Relaxed crystal structures

NiGe4 (I4/mmm), relaxed in r2SCAN:
{"group": "I4/mmm", "cell": {"a": 2.784, "c": 22.733}, "sites": [["Ni", "2a", 0, 0, 0], ["Ge", "4e", 0, 0, 0.3221], ["Ge", "4e", 0, 0, 0.4332]]}

NiGe4 (I4/mmm), relaxed in r2SCAN:
{"group": "I4/mmm", "cell": {"a": 3.954, "c": 10.934}, "sites": [["Ni", "2a", 0, 0, 0], ["Ge", "8g", 0, 0.5, 0.1331]]}

NiGe4 (Cmmm), no spin, relaxed in r2SCAN:
{"group": "Cmmm", "cell": {"a": 4.15, "b": 10.464, "c": 3.916}, "sites": [["Ni", "2a", 0, 0, 0], ["Ge", "4j", 0, 0.1551, 0.5], ["Ge", "4i", 0, 0.3734, 0]]}

NiGe4 (P3121), relaxed in r2SCAN:
{"group": "P3_121", "cell": {"a": 6.092, "c": 7.794}, "sites": [["Ni", "3b", 0.3104, 0, "5/6"], ["Ge", "3a", 0.073, 0, "1/3"], ["Ge", "3a", 0.616, 0, "1/3"], ["Ge", "6c", 0.2349, 0.494, 0.4426]]}

NiGe4 (R-3m), relaxed in r2SCAN:
{"group": "R-3m", "cell": {"a": 3.995, "c": 41.35}, "sites": [["Ni", "6c", 0, 0, 0.2974], ["Ge", "6c", 0, 0, 0.356], ["Ge", "6c", 0, 0, 0.0573], ["Ge", "6c", 0, 0, 0.117], ["Ge", "6c", 0, 0, 0.4701]]}

Ni3Ge2 (P-6m2), no spin, relaxed in r2SCAN:
{"group": "P-6m2", "cell": {"a": 3.88, "c": 4.892}, "sites": [["Ni", "2g", 0, 0, 0.2451], ["Ge", "1c", "1/3", "2/3", 0], ["Ge", "1f", "2/3", "1/3", 0.5], ["Ni", "1d", "1/3", "2/3", 0.5]]}

NiGe4 (P-1), relaxed in r2SCAN:
{"group": "P-1", "cell": {"a": 5.555, "b": 5.697, "c": 47.979, "alpha": 92.42, "beta": 87.96, "gamma": 89.94}, "sites": [["Ni", "2i", -0.0002, 0.1949, 0.0186], ["Ni", "2i", 0.4975, 0.3168, 0.0176], ["Ni", "2i", 0.9808, 0.8271, 0.0524], ["Ni", "2i", 0.4692, 0.7061, 0.0532], ["Ni", "2i", 0.9835, 0.2207, 0.0836], ["Ni", "2i", 0.4768, 0.338, 0.0872], ["Ni", "2i", 1.001, 0.7508, 0.135], ["Ni", "2i", 0.4829, 0.7351, 0.1227], ["Ge", "2i", 0.1849, 0.5911, 0.0169], ["Ge", "2i", 0.6864, 0.9202, 0.0177], ["Ge", "2i", 0.7873, 0.4441, 0.052], ["Ge", "2i", 0.3006, 0.0949, 0.0524], ["Ge", "2i", 0.1548, 0.6135, 0.0895], ["Ge", "2i", 0.6758, 0.9456, 0.0875], ["Ge", "2i", 0.7625, 0.4065, 0.124], ["Ge", "2i", 0.2192, 0.1043, 0.1225], ["Ge", "2i", 0.2738, 0.4814, 0.1539], ["Ge", "2i", 0.6951, 0.0196, 0.1516], ["Ge", "2i", 0.4766, 0.2562, 0.1892], ["Ge", "2i", 0.9773, 0.7598, 0.1849], ["Ge", "2i", 0.203, 0.0188, 0.2167], ["Ge", "2i", 0.7209, 0.5292, 0.2163], ["Ge", "2i", 0.4526, 0.7833, 0.2463], ["Ge", "2i", 0.9535, 0.2866, 0.2468], ["Ge", "2i", 0.1969, 0.5442, 0.2765], ["Ge", "2i", 0.6911, 0.0468, 0.2762], ["Ge", "2i", 0.4349, 0.3055, 0.3065], ["Ge", "2i", 0.9345, 0.8065, 0.3059], ["Ge", "2i", 0.1743, 0.0661, 0.3361], ["Ge", "2i", 0.6766, 0.5673, 0.336], ["Ge", "2i", 0.4162, 0.8271, 0.3658], ["Ge", "2i", 0.9163, 0.3276, 0.3659], ["Ge", "2i", 0.1575, 0.5877, 0.3957], ["Ge", "2i", 0.6567, 0.0881, 0.3956], ["Ge", "2i", 0.3979, 0.3484, 0.4255], ["Ge", "2i", 0.8979, 0.8486, 0.4254], ["Ge", "2i", 0.1386, 0.109, 0.4553], ["Ge", "2i", 0.6389, 0.6092, 0.4553], ["Ge", "2i", 0.3796, 0.8696, 0.4851], ["Ge", "2i", 0.8795, 0.3698, 0.4851]]}

NiGe4 (P-3m1), relaxed in r2SCAN:
{"group": "P-3m1", "cell": {"a": 4.012, "c": 105.62}, "sites": [["Ni", "2d", "2/3", "1/3", 0.0156], ["Ni", "2c", 0, 0, 0.0466], ["Ni", "2d", "1/3", "2/3", 0.0776], ["Ni", "2d", "2/3", "1/3", 0.1085], ["Ni", "2c", 0, 0, 0.1397], ["Ni", "2d", "1/3", "2/3", 0.1709], ["Ni", "2d", "2/3", "1/3", 0.2018], ["Ni", "2c", 0, 0, 0.2316], ["Ge", "2d", "1/3", "2/3", 0.0077], ["Ge", "2c", 0, 0, 0.0233], ["Ge", "2d", "2/3", "1/3", 0.0388], ["Ge", "2d", "1/3", "2/3", 0.0543], ["Ge", "2c", 0, 0, 0.0699], ["Ge", "2d", "2/3", "1/3", 0.0853], ["Ge", "2d", "1/3", "2/3", 0.1009], ["Ge", "2c", 0, 0, 0.1164], ["Ge", "2d", "2/3", "1/3", 0.1319], ["Ge", "2d", "1/3", "2/3", 0.1475], ["Ge", "2c", 0, 0, 0.163], ["Ge", "2d", "2/3", "1/3", 0.1785], ["Ge", "2d", "1/3", "2/3", 0.1941], ["Ge", "2c", 0, 0, 0.2091], ["Ge", "2d", "2/3", "1/3", 0.2256], ["Ge", "2d", "1/3", "2/3", 0.24], ["Ge", "2d", "1/3", "2/3", 0.2634], ["Ge", "2d", "2/3", "1/3", 0.2711], ["Ge", "2d", "2/3", "1/3", 0.2944], ["Ge", "2c", 0, 0, 0.3022], ["Ge", "2c", 0, 0, 0.3255], ["Ge", "2d", "1/3", "2/3", 0.3332], ["Ge", "2d", "1/3", "2/3", 0.3565], ["Ge", "2d", "2/3", "1/3", 0.3643], ["Ge", "2d", "2/3", "1/3", 0.3875], ["Ge", "2c", 0, 0, 0.3953], ["Ge", "2c", 0, 0, 0.4186], ["Ge", "2d", "1/3", "2/3", 0.4263], ["Ge", "2d", "1/3", "2/3", 0.4496], ["Ge", "2d", "2/3", "1/3", 0.4573], ["Ge", "2d", "2/3", "1/3", 0.4806], ["Ge", "2c", 0, 0, 0.4884]]}

NiGe4 (P-3m1), relaxed in r2SCAN:
{"group": "P-3m1", "cell": {"a": 3.973, "c": 106.582}, "sites": [["Ni", "1a", 0, 0, 0], ["Ni", "2c", 0, 0, 0.0235], ["Ni", "2c", 0, 0, 0.0467], ["Ni", "2c", 0, 0, 0.0692], ["Ni", "2c", 0, 0, 0.093], ["Ni", "2d", "2/3", "1/3", 0.0117], ["Ni", "2d", "1/3", "2/3", 0.0356], ["Ni", "2d", "1/3", "2/3", 0.0808], ["Ge", "2d", "1/3", "2/3", 0.0119], ["Ge", "2d", "2/3", "1/3", 0.0356], ["Ge", "2d", "1/3", "2/3", 0.0584], ["Ge", "2d", "2/3", "1/3", 0.0816], ["Ge", "2d", "1/3", "2/3", 0.103], ["Ge", "2d", "1/3", "2/3", 0.1259], ["Ge", "2d", "2/3", "1/3", 0.1336], ["Ge", "2d", "2/3", "1/3", 0.1567], ["Ge", "2c", 0, 0, 0.1646], ["Ge", "2c", 0, 0, 0.1876], ["Ge", "2d", "1/3", "2/3", 0.1954], ["Ge", "2d", "1/3", "2/3", 0.2185], ["Ge", "2d", "2/3", "1/3", 0.2263], ["Ge", "2d", "2/3", "1/3", 0.2493], ["Ge", "2c", 0, 0, 0.2572], ["Ge", "2c", 0, 0, 0.2802], ["Ge", "2d", "1/3", "2/3", 0.288], ["Ge", "2d", "1/3", "2/3", 0.311], ["Ge", "2d", "2/3", "1/3", 0.3189], ["Ge", "2d", "2/3", "1/3", 0.3419], ["Ge", "2c", 0, 0, 0.3497], ["Ge", "2c", 0, 0, 0.3727], ["Ge", "2d", "1/3", "2/3", 0.3805], ["Ge", "2d", "1/3", "2/3", 0.4036], ["Ge", "2d", "2/3", "1/3", 0.4114], ["Ge", "2d", "2/3", "1/3", 0.4344], ["Ge", "2c", 0, 0, 0.4422], ["Ge", "2c", 0, 0, 0.4653], ["Ge", "2d", "1/3", "2/3", 0.4731], ["Ge", "2d", "1/3", "2/3", 0.4961]]}

NiGe4 (Pmm2), relaxed in r2SCAN:
{"group": "Pmm2", "cell": {"a": 3.892, "b": 68.162, "c": 5.802}, "sites": [["Ni", "2g", 0, 0.0179, 0], ["Ni", "2g", 0, 0.0538, 0.005], ["Ni", "2g", 0, 0.0895, 0.9918], ["Ni", "2g", 0, 0.1256, 0.0127], ["Ni", "2h", 0.5, 0.0179, 0.5027], ["Ni", "2h", 0.5, 0.0536, 0.4971], ["Ni", "2h", 0.5, 0.0893, 0.5095], ["Ni", "2h", 0.5, 0.1257, 0.4868], ["Ge", "1a", 0, 0, 0.6422], ["Ge", "1b", 0, 0.5, 0.4999], ["Ge", "1c", 0.5, 0, 0.1422], ["Ge", "1d", 0.5, 0.5, 0.2463], ["Ge", "2g", 0, 0.0354, 0.3605], ["Ge", "2g", 0, 0.0709, 0.6414], ["Ge", "2g", 0, 0.1064, 0.3586], ["Ge", "2g", 0, 0.142, 0.6443], ["Ge", "2g", 0, 0.1774, 0.7468], ["Ge", "2g", 0, 0.2063, 0.4977], ["Ge", "2g", 0, 0.2356, 0.7461], ["Ge", "2g", 0, 0.265, 0.4998], ["Ge", "2g", 0, 0.2944, 0.7462], ["Ge", "2g", 0, 0.3238, 0.4999], ["Ge", "2g", 0, 0.3531, 0.7462], ["Ge", "2g", 0, 0.3825, 0.4999], ["Ge", "2g", 0, 0.4119, 0.7463], ["Ge", "2g", 0, 0.4413, 0.4999], ["Ge", "2g", 0, 0.4706, 0.7463], ["Ge", "2h", 0.5, 0.036, 0.8605], ["Ge", "2h", 0.5, 0.0722, 0.1419], ["Ge", "2h", 0.5, 0.109, 0.8574], ["Ge", "2h", 0.5, 0.1438, 0.1473], ["Ge", "2h", 0.5, 0.1778, 0.9995], ["Ge", "2h", 0.5, 0.2067, 0.2482], ["Ge", "2h", 0.5, 0.2358, 0.9991], ["Ge", "2h", 0.5, 0.2651, 0.2461], ["Ge", "2h", 0.5, 0.2944, 0.9999], ["Ge", "2h", 0.5, 0.3238, 0.2462], ["Ge", "2h", 0.5, 0.3532, 0.9999], ["Ge", "2h", 0.5, 0.3825, 0.2463], ["Ge", "2h", 0.5, 0.4119, 0.9999], ["Ge", "2h", 0.5, 0.4413, 0.2463], ["Ge", "2h", 0.5, 0.4706, 0.9999]]}

Ni2Ge3 (P63/mmc), no spin, relaxed in r2SCAN:
{"group": "P6_3/mmc", "cell": {"a": 3.807, "c": 11.591}, "sites": [["Ni", "4f", "1/3", "2/3", 0.1452], ["Ge", "2b", 0, 0, 0.25], ["Ge", "4f", "1/3", "2/3", 0.9333]]}

NiGe4 (P-3m1), relaxed in r2SCAN:
{"group": "P-3m1", "cell": {"a": 3.959, "c": 109.232}, "sites": [["Ni", "2d", "2/3", "1/3", 0.0152], ["Ni", "2c", 0, 0, 0.0456], ["Ni", "2d", "1/3", "2/3", 0.0761], ["Ni", "2d", "2/3", "1/3", 0.1062], ["Ni", "2d", "2/3", "1/3", 0.1282], ["Ni", "2d", "1/3", "2/3", 0.158], ["Ni", "2d", "1/3", "2/3", 0.1801], ["Ni", "2d", "2/3", "1/3", 0.2092], ["Ge", "2d", "1/3", "2/3", 0.0075], ["Ge", "2c", 0, 0, 0.023], ["Ge", "2d", "2/3", "1/3", 0.0379], ["Ge", "2d", "1/3", "2/3", 0.0536], ["Ge", "2c", 0, 0, 0.0684], ["Ge", "2d", "2/3", "1/3", 0.0843], ["Ge", "2d", "1/3", "2/3", 0.099], ["Ge", "2c", 0, 0, 0.1176], ["Ge", "2d", "1/3", "2/3", 0.136], ["Ge", "2d", "2/3", "1/3", 0.1504], ["Ge", "2c", 0, 0, 0.1692], ["Ge", "2d", "2/3", "1/3", 0.187], ["Ge", "2d", "1/3", "2/3", 0.2025], ["Ge", "2c", 0, 0, 0.2173], ["Ge", "2c", 0, 0, 0.2399], ["Ge", "2d", "1/3", "2/3", 0.2475], ["Ge", "2d", "1/3", "2/3", 0.2701], ["Ge", "2d", "2/3", "1/3", 0.2778], ["Ge", "2d", "2/3", "1/3", 0.3003], ["Ge", "2c", 0, 0, 0.3079], ["Ge", "2c", 0, 0, 0.3304], ["Ge", "2d", "1/3", "2/3", 0.3381], ["Ge", "2d", "1/3", "2/3", 0.3605], ["Ge", "2d", "2/3", "1/3", 0.3682], ["Ge", "2d", "2/3", "1/3", 0.3907], ["Ge", "2c", 0, 0, 0.3984], ["Ge", "2c", 0, 0, 0.4208], ["Ge", "2d", "1/3", "2/3", 0.4285], ["Ge", "2d", "1/3", "2/3", 0.451], ["Ge", "2d", "2/3", "1/3", 0.4586], ["Ge", "2d", "2/3", "1/3", 0.4811], ["Ge", "2c", 0, 0, 0.4888]]}

NiGe4 (R-3m), relaxed in r2SCAN:
{"group": "R-3m", "cell": {"a": 3.986, "c": 163.677}, "sites": [["Ni", "6c", 0, 0, 0.0304], ["Ni", "6c", 0, 0, 0.059], ["Ni", "6c", 0, 0, 0.3232], ["Ni", "6c", 0, 0, 0.384], ["Ge", "6c", 0, 0, 0.0153], ["Ge", "6c", 0, 0, 0.045], ["Ge", "6c", 0, 0, 0.0733], ["Ge", "6c", 0, 0, 0.1189], ["Ge", "6c", 0, 0, 0.134], ["Ge", "6c", 0, 0, 0.1792], ["Ge", "6c", 0, 0, 0.1942], ["Ge", "6c", 0, 0, 0.2195], ["Ge", "6c", 0, 0, 0.2345], ["Ge", "6c", 0, 0, 0.275], ["Ge", "6c", 0, 0, 0.3081], ["Ge", "6c", 0, 0, 0.3383], ["Ge", "6c", 0, 0, 0.3691], ["Ge", "6c", 0, 0, 0.412], ["Ge", "6c", 0, 0, 0.427], ["Ge", "6c", 0, 0, 0.4925]]}
